Relaxed structures: R-3c Zr3O(10-11) on Im-3m Nb(110)

3 cells of Zr3O(10-11) on 12 of Nb(110), with [1-210] along [1-1-1]; the film is strained by +1.1% and −0.9% in the plane and −0.1% along its normal. The learned potential PET-MAD placed the film on the substrate, for up to three pairs of terminations. DFT then relaxed up to 6 Å on each side of the interface, with the rest of the substrate held and the rest of the film rigid, and the same atoms of each slab alone.

The interface (60 Nb, 15 O and 45 Zr atoms), relaxed in r2SCAN+rVV10:
120
Lattice="-5.7058 0 0 2.8529 -16.1384 0 0 0 35.84" pbc="T T F"
Nb -0.953 -13.453 7.11
Nb 1.899 -13.453 7.11
Nb -1.904 -10.763 7.11
Nb 0.949 -10.763 7.11
Nb -2.855 -8.073 7.11
Nb -0.002 -8.073 7.11
Nb -3.806 -5.383 7.11
Nb -0.953 -5.383 7.11
Nb -4.757 -2.694 7.11
Nb -1.904 -2.694 7.11
Nb -2.855 -0.004 7.11
Nb -0.002 -0.004 7.11
Nb -1.904 -14.795 9.335
Nb 0.949 -14.795 9.335
Nb -2.855 -12.105 9.335
Nb -0.002 -12.105 9.335
Nb -3.806 -9.416 9.335
Nb -0.953 -9.416 9.335
Nb -1.904 -6.726 9.335
Nb 0.949 -6.726 9.335
Nb -2.855 -4.036 9.335
Nb -0.002 -4.036 9.335
Nb -3.806 -1.346 9.335
Nb -0.953 -1.346 9.335
Nb -0.951 -13.449 11.682
Nb 1.902 -13.449 11.682
Nb -1.902 -10.759 11.682
Nb 0.951 -10.759 11.682
Nb -2.853 -8.069 11.682
Nb 0 -8.069 11.682
Nb -3.804 -5.38 11.682
Nb -0.951 -5.38 11.682
Nb -4.755 -2.69 11.682
Nb -1.902 -2.69 11.682
Nb -2.853 0 11.682
Nb 0 0 11.682
Nb -2.918 -12.141 13.935
Nb -0.992 -9.384 13.935
Nb -1.898 -14.793 14.024
Nb 0.952 -14.803 14
Nb -0.07 -12.099 14.039
Nb -3.888 -9.384 13.959
Nb -1.903 -6.696 13.984
Nb 0.977 -6.712 13.991
Nb -2.772 -4.046 14.023
Nb 0.062 -4.048 13.985
Nb -3.768 -1.337 14.012
Nb -0.911 -1.369 14.058
Nb -2.192 -10.814 16.002
Nb 1.849 -13.448 16.24
Nb -0.825 -5.316 16.235
Nb -4.524 -2.74 16.225
Nb -2.905 -0.003 16.204
Nb -2.956 -8.114 16.28
Nb -0.093 -8.031 16.348
Nb -1.01 -13.399 16.516
Nb 0.691 -10.641 16.508
Nb -3.583 -5.529 16.512
Nb -5.661 -0.005 16.493
Nb -1.657 -2.638 16.556
Zr -1.758 -9.884 18.332
Zr 0.882 -15.069 18.46
Zr 0.478 -4.234 18.547
O 0.204 -10.877 18.638
O -3.343 -5.506 18.622
O -0.092 -0.116 18.611
Zr -1.413 -6.843 18.796
Zr -4.039 -1.375 18.821
Zr 1.905 -12.135 18.897
Zr 0.984 -9.069 19.442
Zr -2.28 -3.853 19.44
Zr -1.979 -14.561 19.49
Zr -1.031 -1.06 20.332
Zr -0.831 -11.75 20.404
Zr -3.971 -6.323 20.454
O -0.096 -7.513 20.692
O -2.913 -2.129 20.725
O -2.742 -12.89 20.767
Zr -1.878 -8.726 21.218
Zr 1.066 -14.059 21.26
Zr -4.768 -3.243 21.284
Zr -3.678 -11.199 21.933
Zr -0.957 -5.766 21.881
Zr -3.743 -0.374 21.889
Zr -1.853 -13.655 22.7
Zr 0.933 -8.283 22.679
Zr -1.932 -2.869 22.7
O 0.016 -14.866 23.105
O -2.868 -9.473 23.103
O -0.045 -4.107 23.11
Zr 1.872 -16.066 23.533
Zr -0.981 -10.686 23.533
Zr -3.834 -5.307 23.533
Zr 0.882 -13.157 24.271
Zr -1.971 -7.778 24.271
Zr -4.824 -2.398 24.271
Zr -1.007 -15.617 25.015
Zr -3.86 -10.237 25.015
Zr -1.007 -4.858 25.015
O -0.014 -11.434 25.425
O -2.867 -6.054 25.425
O -0.014 -0.675 25.425
Zr -1.907 -12.618 25.82
Zr 0.946 -7.239 25.82
Zr -1.907 -1.859 25.82
Zr 1.978 -15.083 26.66
Zr -0.875 -9.703 26.66
Zr -3.728 -4.324 26.66
Zr 0.937 -12.213 27.321
Zr -1.915 -6.833 27.321
Zr -4.768 -1.454 27.321
O -2.872 -13.324 27.774
O -0.019 -7.944 27.774
O -2.872 -2.565 27.774
Zr -1.009 -14.669 28.003
Zr -3.862 -9.29 28.003
Zr -1.009 -3.91 28.003
Zr -1.781 -11.746 28.744
Zr 1.072 -6.367 28.744
Zr -1.781 -0.987 28.744

The strained slab of R-3c Zr3O(10-11) alone (15 O and 45 Zr atoms), relaxed in r2SCAN+rVV10:
60
Lattice="-5.7058 0 0 2.8529 -16.1384 0 0 0 24" pbc="T T F"
Zr 1.064 -15.234 6.738
Zr -1.789 -9.854 6.738
Zr -4.642 -4.475 6.738
O 0.029 -10.858 6.997
O -2.824 -5.479 6.997
O -5.677 -0.099 6.997
Zr 1.782 -12.048 7.408
Zr -1.071 -6.668 7.408
Zr -3.923 -1.289 7.408
Zr -2.023 -14.611 8.145
Zr 0.83 -9.232 8.145
Zr -2.023 -3.852 8.145
Zr -1.005 -11.731 8.807
Zr -3.858 -6.351 8.807
Zr -1.005 -0.972 8.807
O -2.884 -12.868 9.229
O -0.031 -7.488 9.229
O -2.884 -2.109 9.229
Zr 0.962 -14.106 9.652
Zr -1.891 -8.727 9.652
Zr -4.744 -3.347 9.652
Zr 1.927 -11.158 10.419
Zr -0.926 -5.779 10.419
Zr -3.779 -0.399 10.419
Zr -1.891 -13.611 11.177
Zr 0.962 -8.232 11.177
Zr -1.891 -2.852 11.177
O -0.008 -14.837 11.585
O -2.861 -9.458 11.585
O -0.008 -4.078 11.585
Zr 1.876 -16.049 12.011
Zr -0.977 -10.67 12.011
Zr -3.829 -5.29 12.011
Zr 0.886 -13.141 12.749
Zr -1.967 -7.761 12.749
Zr -4.82 -2.382 12.749
Zr -1.003 -15.6 13.493
Zr -3.856 -10.221 13.493
Zr -1.003 -4.841 13.493
O -0.01 -11.417 13.904
O -2.863 -6.038 13.904
O -0.01 -0.658 13.904
Zr -1.903 -12.601 14.299
Zr 0.95 -7.222 14.299
Zr -1.903 -1.843 14.299
Zr 1.982 -15.066 15.139
Zr -0.871 -9.687 15.139
Zr -3.724 -4.307 15.139
Zr 0.942 -12.196 15.8
Zr -1.911 -6.817 15.8
Zr -4.764 -1.437 15.8
O -2.868 -13.307 16.252
O -0.015 -7.928 16.252
O -2.868 -2.548 16.252
Zr -1.005 -14.652 16.481
Zr -3.858 -9.273 16.481
Zr -1.005 -3.893 16.481
Zr -1.777 -11.729 17.223
Zr 1.076 -6.35 17.223
Zr -1.777 -0.97 17.223

The interface (60 Nb, 15 O and 45 Zr atoms), relaxed in r2SCAN+rVV10:
120
Lattice="-5.7058 0 0 2.8529 -16.1384 0 0 0 35.84" pbc="T T F"
Nb -0.953 -13.453 7.122
Nb 1.899 -13.453 7.122
Nb -1.904 -10.763 7.122
Nb 0.949 -10.763 7.122
Nb -2.855 -8.073 7.122
Nb -0.002 -8.073 7.122
Nb -3.806 -5.383 7.122
Nb -0.953 -5.383 7.122
Nb -4.757 -2.694 7.122
Nb -1.904 -2.694 7.122
Nb -2.855 -0.004 7.122
Nb -0.002 -0.004 7.122
Nb -1.904 -14.795 9.348
Nb 0.949 -14.795 9.348
Nb -2.855 -12.105 9.348
Nb -0.002 -12.105 9.348
Nb -3.806 -9.416 9.348
Nb -0.953 -9.416 9.348
Nb -1.904 -6.726 9.348
Nb 0.949 -6.726 9.348
Nb -2.855 -4.036 9.348
Nb -0.002 -4.036 9.348
Nb -3.806 -1.346 9.348
Nb -0.953 -1.346 9.348
Nb -0.951 -13.449 11.695
Nb 1.902 -13.449 11.695
Nb -1.902 -10.759 11.695
Nb 0.951 -10.759 11.695
Nb -2.853 -8.069 11.695
Nb 0 -8.069 11.695
Nb -3.804 -5.38 11.695
Nb -0.951 -5.38 11.695
Nb -4.755 -2.69 11.695
Nb -1.902 -2.69 11.695
Nb -2.853 0 11.695
Nb 0 0 11.695
Nb 0.969 -14.776 13.992
Nb -1.851 -14.727 14.008
Nb -2.85 -12.05 14.027
Nb -1.005 -9.472 13.997
Nb -3.837 -9.417 14.045
Nb -1.976 -6.706 14.019
Nb 0.918 -6.715 13.955
Nb -2.839 -4.026 13.99
Nb -0.013 -4.043 14.004
Nb -3.752 -1.325 14.016
Nb -0.915 -1.346 13.991
Nb 0 -12.102 14.05
Nb -0.254 -8.014 15.987
Nb -2.699 -16.035 16.142
Nb 1.903 -13.277 16.139
Nb -4.639 -2.726 16.241
Nb 0.966 -10.627 16.336
Nb -3.894 -5.494 16.261
Nb -1.715 -2.547 16.252
Nb -1.11 -5.339 16.434
Nb 0.105 -16.107 16.48
Nb -0.846 -13.425 16.52
Nb -3.032 -8.134 16.541
Nb -1.91 -10.818 16.863
Zr -3.184 -14.257 18.416
Zr -0.236 -8.659 18.421
Zr -3.199 -3.443 18.435
Zr -5.469 -1.129 18.697
Zr 0.449 -11.815 18.803
Zr -2.374 -6.452 18.922
O -1.352 -10.542 19.173
O 1.453 -15.951 19.439
O -4.116 -5.185 19.459
Zr -3.197 -9.414 19.635
Zr -0.354 -4.046 19.592
Zr -0.405 -14.848 19.7
Zr -2.156 -12.284 20.429
Zr 0.725 -6.895 20.535
Zr -2.165 -1.557 20.53
Zr -0.288 -9.874 21.202
Zr 2.54 -15.254 21.258
Zr -3.127 -4.477 21.291
O -1.272 -14.021 21.597
O -4.096 -8.671 21.611
O -1.232 -3.279 21.605
Zr 0.629 -12.829 21.993
Zr -2.206 -7.477 22.023
Zr -5.048 -2.075 21.985
Zr -0.383 -15.723 22.81
Zr -3.22 -10.379 22.759
Zr -0.375 -4.986 22.79
Zr -2.217 -13.277 23.507
Zr 0.646 -7.921 23.531
Zr -2.203 -2.522 23.543
O 1.612 -12.083 23.943
O -1.241 -6.704 23.943
O -4.094 -1.324 23.943
Zr -0.282 -10.861 24.356
Zr -3.135 -5.481 24.356
Zr -0.282 -0.102 24.356
Zr 0.707 -13.776 25.12
Zr -2.146 -8.397 25.12
Zr -4.999 -3.017 25.12
Zr -3.118 -11.32 25.845
Zr -0.265 -5.941 25.845
Zr -3.118 -0.561 25.845
O 1.573 -15.503 26.274
O -1.28 -10.123 26.274
O -4.132 -4.744 26.274
Zr -2.256 -14.352 26.696
Zr 0.597 -8.973 26.696
Zr -2.256 -3.593 26.696
Zr -0.368 -11.861 27.41
Zr -3.221 -6.482 27.41
Zr -0.368 -1.103 27.41
Zr 0.462 -14.756 28.132
Zr -2.391 -9.377 28.132
Zr 0.462 -3.997 28.132
O -1.225 -13.504 28.541
O -4.077 -8.125 28.541
O -1.224 -2.745 28.541
Zr -3.039 -12.48 28.76
Zr -0.186 -7.1 28.76
Zr -3.039 -1.721 28.76

The strained slab of R-3c Zr3O(10-11) alone (15 O and 45 Zr atoms), relaxed in r2SCAN+rVV10:
60
Lattice="-5.7058 0 0 2.8529 -16.1384 0 0 0 24" pbc="T T F"
Zr -3.092 -14.301 6.796
Zr -0.239 -8.921 6.796
Zr -3.092 -3.542 6.796
Zr 0.504 -12.013 7.465
Zr -2.348 -6.634 7.465
Zr -5.201 -1.254 7.465
O 1.59 -15.945 7.727
O -1.263 -10.565 7.727
O -4.115 -5.186 7.727
Zr -0.33 -14.86 8.147
Zr -3.183 -9.48 8.147
Zr -0.33 -4.101 8.147
Zr -2.118 -12.354 8.911
Zr 0.734 -6.975 8.911
Zr -2.118 -1.595 8.911
Zr 2.602 -15.291 9.656
Zr -0.251 -9.912 9.656
Zr -3.104 -4.532 9.656
O -1.247 -14.085 10.09
O -4.1 -8.706 10.09
O -1.247 -3.326 10.09
Zr 0.623 -12.895 10.498
Zr -2.23 -7.515 10.498
Zr -5.083 -2.136 10.498
Zr -0.355 -15.815 11.241
Zr -3.208 -10.435 11.241
Zr -0.355 -5.056 11.241
Zr -2.209 -13.342 11.992
Zr 0.644 -7.963 11.992
Zr -2.209 -2.583 11.992
O 1.606 -12.124 12.409
O -1.247 -6.745 12.409
O -4.1 -1.365 12.409
Zr -0.288 -10.902 12.823
Zr -3.141 -5.522 12.823
Zr -0.288 -0.142 12.823
Zr 0.701 -13.817 13.586
Zr -2.152 -8.438 13.586
Zr -5.005 -3.058 13.586
Zr -3.124 -11.361 14.311
Zr -0.271 -5.982 14.311
Zr -3.124 -0.602 14.311
O 1.568 -15.543 14.741
O -1.285 -10.164 14.741
O -4.138 -4.785 14.741
Zr -2.261 -14.393 15.162
Zr 0.591 -9.013 15.162
Zr -2.261 -3.634 15.162
Zr -0.374 -11.902 15.877
Zr -3.227 -6.523 15.877
Zr -0.374 -1.143 15.877
Zr 0.456 -14.797 16.598
Zr -2.397 -9.418 16.598
Zr 0.456 -4.038 16.598
O -1.23 -13.545 17.008
O -4.083 -8.166 17.008
O -1.23 -2.786 17.008
Zr -3.044 -12.521 17.227
Zr -0.192 -7.141 17.227
Zr -3.045 -1.762 17.227

The interface (60 Nb, 15 O and 45 Zr atoms), relaxed in r2SCAN+rVV10:
120
Lattice="-5.7058 0 0 2.8529 -16.1384 0 0 0 35.84" pbc="T T F"
Nb -0.953 -13.453 7.053
Nb 1.899 -13.453 7.053
Nb -1.904 -10.763 7.053
Nb 0.949 -10.763 7.053
Nb -2.855 -8.073 7.053
Nb -0.002 -8.073 7.053
Nb -3.806 -5.383 7.053
Nb -0.953 -5.383 7.053
Nb -4.757 -2.694 7.053
Nb -1.904 -2.694 7.053
Nb -2.855 -0.004 7.053
Nb -0.002 -0.004 7.053
Nb -1.904 -14.795 9.278
Nb 0.949 -14.795 9.278
Nb -2.855 -12.105 9.278
Nb -0.002 -12.105 9.278
Nb -3.806 -9.416 9.278
Nb -0.953 -9.416 9.278
Nb -1.904 -6.726 9.278
Nb 0.949 -6.726 9.278
Nb -2.855 -4.036 9.278
Nb -0.002 -4.036 9.278
Nb -3.806 -1.346 9.278
Nb -0.953 -1.346 9.278
Nb -0.951 -13.449 11.625
Nb 1.902 -13.449 11.625
Nb -1.902 -10.759 11.625
Nb 0.951 -10.759 11.625
Nb -2.853 -8.069 11.625
Nb 0 -8.069 11.625
Nb -3.804 -5.38 11.625
Nb -0.951 -5.38 11.625
Nb -4.755 -2.69 11.625
Nb -1.902 -2.69 11.625
Nb -2.853 0 11.625
Nb 0 0 11.625
Nb -1.952 -14.832 13.891
Nb 0.946 -14.805 13.941
Nb -2.79 -12.123 13.905
Nb 0.044 -12.121 13.85
Nb -3.721 -9.385 13.879
Nb -1.913 -6.69 13.92
Nb -0.036 -4.057 13.914
Nb -3.877 -1.337 13.926
Nb -0.875 -9.403 13.995
Nb 0.952 -6.73 14.022
Nb -2.94 -4.01 14.043
Nb -1.059 -1.359 13.956
Nb 1.202 -10.699 15.953
Nb -0.846 -13.441 16.096
Nb -2.664 -8.114 16.061
Nb -0.947 -5.28 16.104
Nb -4.98 -2.667 16.064
Nb -0.189 -16.053 16.229
Nb 1.928 -13.461 16.276
Nb 2.577 -16.119 16.362
Nb -1.745 -10.793 16.468
Nb -3.987 -5.382 16.552
Nb 0.118 -8.185 16.73
Nb -2.231 -2.678 16.66
O -3.745 -7.248 17.747
O -0.478 -1.843 17.755
O -1.101 -12.555 17.948
Zr 0.659 -11.429 18.331
Zr -1.841 -6.322 18.366
Zr -4.334 -1.059 18.47
Zr 0.029 -14.371 18.821
Zr -2.979 -9.098 18.841
Zr 0.017 -3.784 18.752
Zr -1.649 -1.137 19.51
Zr -2.145 -11.945 19.594
Zr 0.936 -6.592 19.551
O -0.832 -15.999 20.102
O 1.757 -10.648 20.092
O -0.949 -5.29 20.059
Zr -2.873 -3.975 20.327
Zr -0.139 -9.396 20.445
Zr -2.819 -14.827 20.451
Zr 0.896 -12.388 21.264
Zr -1.924 -6.953 21.277
Zr -4.662 -1.568 21.322
Zr 0.042 -15.289 21.947
Zr 0.032 -4.518 21.894
Zr -2.928 -9.9 21.951
O -3.799 -3.342 22.343
O 1.894 -14.085 22.369
O -1.033 -8.711 22.385
Zr -1.974 -12.866 22.805
Zr 0.859 -7.5 22.815
Zr -1.936 -2.134 22.81
Zr 2.752 -15.791 23.546
Zr -0.1 -10.412 23.546
Zr -2.953 -5.032 23.546
Zr 0.89 -13.336 24.28
Zr -1.963 -7.957 24.28
Zr -4.816 -2.577 24.28
O -0.987 -12.124 24.691
O -3.84 -6.745 24.691
O -0.987 -1.365 24.691
Zr -2.87 -10.912 25.164
Zr -0.017 -5.532 25.164
Zr -2.87 -0.153 25.164
Zr -1.892 -13.852 25.867
Zr 0.961 -8.472 25.867
Zr -1.892 -3.093 25.867
Zr -0.019 -11.427 26.597
Zr -2.872 -6.048 26.597
Zr -0.019 -0.668 26.597
O -1.037 -15.572 27.058
O -3.89 -10.192 27.058
O -1.037 -4.813 27.058
Zr 0.935 -14.303 27.474
Zr -1.917 -8.923 27.474
Zr -4.77 -3.543 27.474
Zr -2.754 -11.885 28.116
Zr 0.099 -6.505 28.116
Zr -2.754 -1.126 28.116
Zr -2.089 -14.865 28.811
Zr 0.764 -9.485 28.811
Zr -2.089 -4.106 28.811

The strained slab of R-3c Zr3O(10-11) alone (15 O and 45 Zr atoms), relaxed in r2SCAN+rVV10:
60
Lattice="-5.7058 0 0 2.8529 -16.1384 0 0 0 24" pbc="T T F"
O -0.648 -12.708 6.493
O -3.501 -7.329 6.492
O -0.648 -1.949 6.493
Zr 0.733 -11.347 6.948
Zr -2.12 -5.968 6.948
Zr -4.973 -0.588 6.948
Zr -0.092 -14.387 7.608
Zr -2.945 -9.008 7.608
Zr -0.093 -3.628 7.608
Zr -2.076 -12.041 8.009
Zr 0.777 -6.662 8.008
Zr -2.076 -1.282 8.009
O -1.05 -16.069 8.708
O 1.803 -10.69 8.708
O -1.05 -5.31 8.708
Zr -2.954 -14.854 9.168
Zr -0.101 -9.475 9.168
Zr -2.954 -4.095 9.168
Zr 0.888 -12.432 9.87
Zr -1.965 -7.053 9.87
Zr -4.818 -1.673 9.87
Zr -0.06 -15.373 10.598
Zr -2.913 -9.994 10.598
Zr -0.06 -4.614 10.598
O 1.82 -14.118 11.055
O -1.033 -8.738 11.055
O -3.886 -3.359 11.055
Zr -1.988 -12.904 11.453
Zr 0.864 -7.524 11.453
Zr -1.989 -2.145 11.453
Zr 2.728 -15.826 12.208
Zr -0.125 -10.446 12.208
Zr -2.978 -5.067 12.208
Zr 0.865 -13.371 12.942
Zr -1.988 -7.992 12.942
Zr -4.84 -2.612 12.942
O -1.012 -12.159 13.353
O -3.865 -6.779 13.353
O -1.012 -1.4 13.353
Zr -2.895 -10.947 13.826
Zr -0.042 -5.567 13.826
Zr -2.895 -0.188 13.826
Zr -1.916 -13.887 14.529
Zr 0.936 -8.507 14.529
Zr -1.916 -3.128 14.529
Zr -0.043 -11.462 15.26
Zr -2.896 -6.082 15.26
Zr -0.043 -0.703 15.26
O -1.061 -15.607 15.72
O 1.792 -10.227 15.72
O -1.061 -4.848 15.72
Zr 0.911 -14.337 16.136
Zr -1.942 -8.958 16.136
Zr -4.795 -3.578 16.136
Zr -2.778 -11.919 16.778
Zr 0.075 -6.54 16.778
Zr -2.778 -1.161 16.778
Zr -2.113 -14.9 17.473
Zr 0.74 -9.52 17.473
Zr -2.113 -4.141 17.473
